Relaxed crystal structures

MnSnS2 (P-3m1), relaxed in r2SCAN+rVV10:
{"group": "P-3m1", "cell": {"a": 3.777, "c": 6.712}, "sites": [["Mn", "1a", 0, 0, 0], ["Sn", "1b", 0, 0, 0.5], ["S", "2d", "1/3", "2/3", 0.2125]]}

MnSnS2 (Pnma), relaxed in r2SCAN+rVV10:
{"group": "Pnma", "cell": {"a": 6.122, "b": 3.927, "c": 15.345}, "sites": [["Mn", "4c", 0.7128, 0.75, 0.1757], ["Sn", "4c", 0.1961, 0.25, 0.0619], ["S", "4c", 0.6054, 0.25, 0.0988], ["S", "4c", 0.108, 0.75, 0.1742]]}

MnSnS2 (C2/c), relaxed in r2SCAN+rVV10:
{"group": "C2/c", "cell": {"a": 9.334, "b": 8.047, "c": 6.116, "beta": 128.1}, "sites": [["Mn", "4e", 0, 0.0293, 0.25], ["Sn", "4e", 0, 0.61, 0.25], ["S", "8f", 0.1724, 0.1642, 0.6886]]}

CaMnS2 (C2/c), relaxed in r2SCAN+rVV10:
{"group": "C2/c", "cell": {"a": 7.768, "b": 7.771, "c": 6.571, "beta": 126.05}, "sites": [["Ca", "4e", 0, 0.1243, 0.25], ["Mn", "4e", 0, 0.6189, 0.25], ["S", "8f", 0.2358, 0.3749, 0.2228]]}

MnSnS2 (Pmn21), relaxed in r2SCAN+rVV10:
{"group": "Pmn2_1", "cell": {"a": 3.927, "b": 76.24, "c": 6.111}, "sites": [["Mn", "2a", 0, 0.0079, 0], ["S", "2a", 0, 0.0075, 0.3891], ["Mn", "2a", 0, 0.0375, 0.5001], ["S", "2a", 0, 0.0379, 0.8892], ["Mn", "2a", 0, 0.9468, 0.5], ["S", "2a", 0, 0.9471, 0.8891], ["Mn", "2a", 0, 0.9171, 0.0002], ["S", "2a", 0, 0.9167, 0.3893], ["Mn", "2a", 0, 0.0986, 0], ["S", "2a", 0, 0.0982, 0.3891], ["Mn", "2a", 0, 0.1282, 0.5003], ["S", "2a", 0, 0.1287, 0.8894], ["Mn", "2a", 0, 0.8559, 0.5], ["S", "2a", 0, 0.8565, 0.8891], ["Mn", "2a", 0, 0.8265, 0.0004], ["S", "2a", 0, 0.8259, 0.3895], ["Mn", "2a", 0, 0.1894, 0.0013], ["S", "2a", 0, 0.1887, 0.3891], ["Mn", "2a", 0, 0.2191, 0.4838], ["S", "2a", 0, 0.2193, 0.8812], ["Sn", "2a", 0, 0.7581, 0.4693], ["S", "2a", 0, 0.7654, 0.878], ["Sn", "2a", 0, 0.2672, 0.588], ["S", "2a", 0, 0.2731, 0.1586], ["S", "2a", 0, 0.7098, 0.1589], ["Sn", "2a", 0, 0.7039, 0.586], ["Sn", "2a", 0, 0.3218, 0.4563], ["S", "2a", 0, 0.3278, 0.8846], ["S", "2a", 0, 0.6554, 0.8846], ["Sn", "2a", 0, 0.6494, 0.4567], ["Sn", "2a", 0, 0.3764, 0.5879], ["S", "2a", 0, 0.3824, 0.1597], ["S", "2a", 0, 0.6008, 0.1597], ["Sn", "2a", 0, 0.5948, 0.5878], ["Sn", "2a", 0, 0.431, 0.4563], ["S", "2a", 0, 0.437, 0.8845], ["S", "2a", 0, 0.5462, 0.8845], ["Sn", "2a", 0, 0.5402, 0.4563], ["Sn", "2a", 0, 0.4856, 0.588], ["S", "2a", 0, 0.4916, 0.1598]]}

SnS (Pnma), no spin, relaxed in r2SCAN+rVV10:
{"group": "Pnma", "cell": {"a": 8.415, "b": 3.935, "c": 5.91}, "sites": [["Sn", "4c", 0.119, 0.25, 0.1781], ["S", "4c", 0.1735, 0.25, 0.618]]}

MnSnS2 (Pmn21), relaxed in r2SCAN+rVV10:
{"group": "Pmn2_1", "cell": {"a": 3.886, "b": 72.73, "c": 5.798}, "sites": [["Mn", "2a", 0, 0.013, -0.0152], ["S", "2a", 0, 0.987, 0.7301], ["Mn", "2a", 0, 0.961, -0.0152], ["S", "2a", 0, 0.039, 0.7301], ["Mn", "2a", 0, 0.0651, -0.0153], ["S", "2a", 0, 0.935, 0.73], ["Mn", "2a", 0, 0.909, -0.015], ["S", "2a", 0, 0.0911, 0.7302], ["Mn", "2a", 0, 0.1172, -0.0156], ["S", "2a", 0, 0.8831, 0.7297], ["Mn", "2a", 0, 0.8572, -0.0146], ["S", "2a", 0, 0.1433, 0.7306], ["Mn", "2a", 0, 0.1695, -0.0164], ["S", "2a", 0, 0.8314, 0.7284], ["Mn", "2a", 0, 0.8058, -0.0122], ["S", "2a", 0, 0.196, 0.7317], ["Mn", "2a", 0, 0.2209, 0], ["S", "2a", 0, 0.7801, 0.735], ["Sn", "2a", 0, 0.248, 0.4837], ["S", "2a", 0, 0.2555, 1.0217], ["S", "2a", 0, 0.7269, 1.0015], ["Sn", "2a", 0, 0.72, 0.5587], ["Sn", "2a", 0, 0.3074, 0.7042], ["S", "2a", 0, 0.3141, 0.2572], ["S", "2a", 0, 0.6683, 0.2567], ["Sn", "2a", 0, 0.6617, 0.7035], ["Sn", "2a", 0, 0.3666, 0.5486], ["S", "2a", 0, 0.373, 0.9966], ["S", "2a", 0, 0.6092, 0.9967], ["Sn", "2a", 0, 0.6028, 0.5488], ["Sn", "2a", 0, 0.4257, 0.7061], ["S", "2a", 0, 0.432, 0.2579], ["S", "2a", 0, 0.5502, 0.2579], ["Sn", "2a", 0, 0.5438, 0.7061], ["Sn", "2a", 0, 0.4847, 0.5482], ["S", "2a", 0, 0.4911, 0.9965]]}

MnSnS2 (Pmn21), relaxed in r2SCAN+rVV10:
{"group": "Pmn2_1", "cell": {"a": 3.862, "b": 83.066, "c": 5.761}, "sites": [["Mn", "2a", 0, 0.0115, -0.0009], ["S", "2a", 0, 0.9885, 0.7466], ["Mn", "2a", 0, 0.9656, -0.0009], ["S", "2a", 0, 0.0344, 0.7466], ["Mn", "2a", 0, 0.0573, -0.0009], ["S", "2a", 0, 0.9427, 0.7466], ["Mn", "2a", 0, 0.9198, -0.0008], ["S", "2a", 0, 0.0802, 0.7466], ["Mn", "2a", 0, 0.1032, -0.001], ["S", "2a", 0, 0.8969, 0.7465], ["Mn", "2a", 0, 0.874, -0.0007], ["S", "2a", 0, 0.1261, 0.7467], ["Mn", "2a", 0, 0.1491, -0.0012], ["S", "2a", 0, 0.8511, 0.7463], ["Mn", "2a", 0, 0.8283, 0], ["S", "2a", 0, 0.1721, 0.7472], ["Mn", "2a", 0, 0.1952, -0.001], ["S", "2a", 0, 0.8055, 0.7456], ["Mn", "2a", 0, 0.7825, -0.0048], ["S", "2a", 0, 0.2184, 0.7461], ["Sn", "2a", 0, 0.2467, 0.9662], ["S", "2a", 0, 0.7597, 0.7459], ["Sn", "2a", 0, 0.7231, 1.137], ["S", "2a", 0, 0.7168, 0.5998], ["S", "2a", 0, 0.298, 0.5981], ["Sn", "2a", 0, 0.3042, 1.1431], ["Sn", "2a", 0, 0.6702, 0.3129], ["S", "2a", 0, 0.6647, 0.8601], ["S", "2a", 0, 0.351, 0.8607], ["Sn", "2a", 0, 0.3565, 0.3125], ["Sn", "2a", 0, 0.618, 1.1476], ["S", "2a", 0, 0.6123, 0.5992], ["S", "2a", 0, 0.4032, 0.5991], ["Sn", "2a", 0, 0.4089, 1.1475], ["Sn", "2a", 0, 0.5657, 0.3117], ["S", "2a", 0, 0.5601, 0.8601], ["S", "2a", 0, 0.4555, 0.8602], ["Sn", "2a", 0, 0.4611, 0.3117], ["Sn", "2a", 0, 0.5134, 1.1477], ["S", "2a", 0, 0.5078, 0.5992]]}

MnSnS2 (Pm), relaxed in r2SCAN+rVV10:
{"group": "Pm", "cell": {"a": 12.669, "b": 3.949, "c": 30.103, "beta": 89.09}, "sites": [["Mn", "1a", 0, 0, 0.0191], ["Mn", "1a", 0.5008, 0, 0.0189], ["S", "1a", 0.1888, 0, 0.0174], ["S", "1a", 0.6896, 0, 0.0185], ["Mn", "1a", 0.2465, 0, 0.0928], ["Mn", "1a", 0.7477, 0, 0.0939], ["S", "1a", 0.4356, 0, 0.094], ["S", "1a", 0.9364, 0, 0.0946], ["Mn", "1b", -0.0038, 0.5, 0.1314], ["Mn", "1b", 0.4987, 0.5, 0.1293], ["S", "1b", 0.1842, 0.5, 0.1293], ["S", "1b", 0.6862, 0.5, 0.131], ["Mn", "1b", 0.2334, 0.5, 0.206], ["Mn", "1b", 0.7336, 0.5, 0.2081], ["S", "1b", 0.4279, 0.5, 0.2038], ["S", "1b", 0.9275, 0.5, 0.2067], ["S", "1a", 0.1792, 0, 0.2431], ["S", "1a", 0.6753, 0, 0.2453], ["Sn", "1a", 0.4755, 0, 0.2586], ["Sn", "1a", 0.9822, 0, 0.2612], ["Mn", "1b", 0.2515, 0.5, 0.9806], ["Mn", "1b", 0.7521, 0.5, 0.9816], ["S", "1b", 0.4403, 0.5, 0.9825], ["S", "1b", 0.9409, 0.5, 0.9818], ["Mn", "1b", 0.0037, 0.5, 0.9062], ["Mn", "1b", 0.5045, 0.5, 0.9074], ["S", "1b", 0.1927, 0.5, 0.9053], ["S", "1b", 0.6936, 0.5, 0.9063], ["Mn", "1a", 0.2559, 0, 0.869], ["Mn", "1a", 0.7585, 0, 0.8705], ["S", "1a", 0.4437, 0, 0.8713], ["S", "1a", 0.9462, 0, 0.8688], ["Mn", "1a", 0.5007, 0, 0.7951], ["Mn", "1a", 0.9977, 0, 0.7912], ["S", "1a", 0.1925, 0, 0.7938], ["S", "1a", 0.6939, 0, 0.7959], ["S", "1b", 0.4494, 0.5, 0.7579], ["S", "1b", 0.9417, 0.5, 0.7541], ["Sn", "1b", 0.2545, 0.5, 0.7402], ["Sn", "1b", 0.7422, 0.5, 0.7401], ["Sn", "1b", 0.0361, 0.5, 0.3559], ["Sn", "1b", 0.367, 0.5, 0.3559], ["Sn", "1b", 0.7006, 0.5, 0.3543], ["S", "1a", 0.1737, 0, 0.3683], ["S", "1a", 0.506, 0, 0.3704], ["S", "1a", 0.8403, 0, 0.3681], ["S", "1b", 0.0027, 0.5, 0.4409], ["S", "1b", 0.3368, 0.5, 0.4414], ["S", "1b", 0.6714, 0.5, 0.4411], ["Sn", "1a", 0.1981, 0, 0.4541], ["Sn", "1a", 0.5339, 0, 0.4553], ["Sn", "1a", 0.8632, 0, 0.4538], ["Sn", "1b", 0.1274, 0.5, 0.5443], ["Sn", "1b", 0.466, 0.5, 0.5468], ["Sn", "1b", 0.7969, 0.5, 0.5474], ["S", "1a", -0.0096, 0, 0.5588], ["S", "1a", 0.3263, 0, 0.5584], ["S", "1a", 0.6582, 0, 0.5611], ["S", "1b", 0.1555, 0.5, 0.6293], ["S", "1b", 0.4865, 0.5, 0.633], ["S", "1b", 0.8242, 0.5, 0.6326], ["Sn", "1a", 0.2927, 0, 0.6432], ["Sn", "1a", 0.6241, 0, 0.6467], ["Sn", "1a", 0.9648, 0, 0.6459]]}

MnSnS2 (Pnma), relaxed in r2SCAN+rVV10:
{"group": "Pnma", "cell": {"a": 18.964, "b": 3.893, "c": 5.037}, "sites": [["Mn", "4c", 0.1963, 0.75, 0.2287], ["Sn", "4c", 0.0592, 0.25, 0.6812], ["S", "4c", 0.1937, 0.25, 0.5015], ["S", "4c", 0.0836, 0.75, 1.0106]]}

MnSnS2 (Pmn21), relaxed in r2SCAN+rVV10:
{"group": "Pmn2_1", "cell": {"a": 3.935, "b": 94.768, "c": 4.98}, "sites": [["Mn", "2a", 0, 0.0109, -0.0013], ["S", "2a", 0, 0.9891, 0.7636], ["Mn", "2a", 0, 0.9673, -0.0012], ["S", "2a", 0, 0.0327, 0.7636], ["Mn", "2a", 0, 0.0545, -0.0013], ["S", "2a", 0, 0.9455, 0.7636], ["Mn", "2a", 0, 0.9237, -0.0012], ["S", "2a", 0, 0.0763, 0.7637], ["Mn", "2a", 0, 0.0981, -0.0014], ["S", "2a", 0, 0.9019, 0.7635], ["Mn", "2a", 0, 0.8801, -0.0009], ["S", "2a", 0, 0.12, 0.7638], ["Mn", "2a", 0, 0.1418, -0.0019], ["S", "2a", 0, 0.8583, 0.7631], ["Mn", "2a", 0, 0.8366, 0], ["S", "2a", 0, 0.1636, 0.7643], ["Mn", "2a", 0, 0.1856, -0.0033], ["S", "2a", 0, 0.8149, 0.7612], ["Mn", "2a", 0, 0.7932, -0.0053], ["S", "2a", 0, 0.2074, 0.7696], ["Sn", "2a", 0, 0.2343, 0.9504], ["S", "2a", 0, 0.7706, 0.7786], ["Sn", "2a", 0, 0.7414, 0.1016], ["S", "2a", 0, 0.263, 0.2605], ["S", "2a", 0, 0.7142, 0.2603], ["Sn", "2a", 0, 0.2901, 0.0993], ["Sn", "2a", 0, 0.6849, 0.9406], ["S", "2a", 0, 0.3195, 0.7803], ["S", "2a", 0, 0.6579, 0.7804], ["Sn", "2a", 0, 0.3465, 0.9409], ["Sn", "2a", 0, 0.6285, 0.1014], ["S", "2a", 0, 0.3759, 0.2618], ["S", "2a", 0, 0.6015, 0.2618], ["Sn", "2a", 0, 0.4029, 0.1014], ["Sn", "2a", 0, 0.5721, 0.9405], ["S", "2a", 0, 0.4323, 0.7802], ["S", "2a", 0, 0.5451, 0.7802], ["Sn", "2a", 0, 0.4593, 0.9406], ["Sn", "2a", 0, 0.5157, 0.1015], ["S", "2a", 0, 0.4887, 0.2619]]}

MnSnS2 (Pmn21), relaxed in r2SCAN+rVV10:
{"group": "Pmn2_1", "cell": {"a": 3.932, "b": 30.586, "c": 6.117}, "sites": [["Mn", "2a", 0, 0.0198, 0], ["Mn", "2a", 0, 0.0935, 0.4824], ["Mn", "2a", 0, 0.6559, 0.0575], ["Mn", "2a", 0, 0.7303, 0.5572], ["Sn", "2a", 0, 0.2125, 0.5741], ["Sn", "2a", 0, 0.4012, 0.0731], ["Sn", "2a", 0, 0.5361, 0.9561], ["Sn", "2a", 0, 0.8493, 0.4669], ["S", "2a", 0, 0.0179, 0.3874], ["S", "2a", 0, 0.0942, 0.8794], ["S", "2a", 0, 0.2312, 0.1646], ["S", "2a", 0, 0.3823, 0.6649], ["S", "2a", 0, 0.5213, 0.3839], ["S", "2a", 0, 0.6549, 0.662], ["S", "2a", 0, 0.7312, 0.1619], ["S", "2a", 0, 0.8677, 0.8764]]}
